Relaxed crystal structures

Rh5Si3 (Pbam), relaxed in PBEsol:
{"group": "Pbam", "cell": {"a": 5.284, "b": 10.108, "c": 3.893}, "sites": [["Rh", "2a", 0, 0, 0], ["Rh", "4g", 0.156, 0.2848, 0], ["Rh", "4h", 0.1697, 0.6068, 0.5], ["Si", "2c", 0, 0.5, 0], ["Si", "4h", 0.107, 0.8491, 0.5]]}

Rh5Pb3 (Pbam), relaxed in r2SCAN:
{"group": "Pbam", "cell": {"a": 5.758, "b": 11.314, "c": 4.22}, "sites": [["Rh", "2a", 0, 0, 0], ["Rh", "4g", 0.0737, 0.2575, 0], ["Rh", "4h", 0.1943, 0.6101, 0.5], ["Pb", "2c", 0, 0.5, 0], ["Pb", "4h", 0.1616, 0.8535, 0.5]]}

RhPb2 (I4/mcm), relaxed in r2SCAN:
{"group": "I4/mcm", "cell": {"a": 6.721, "c": 5.885}, "sites": [["Rh", "4a", 0, 0, 0.25], ["Pb", "8h", 0.1655, 0.6655, 0]]}
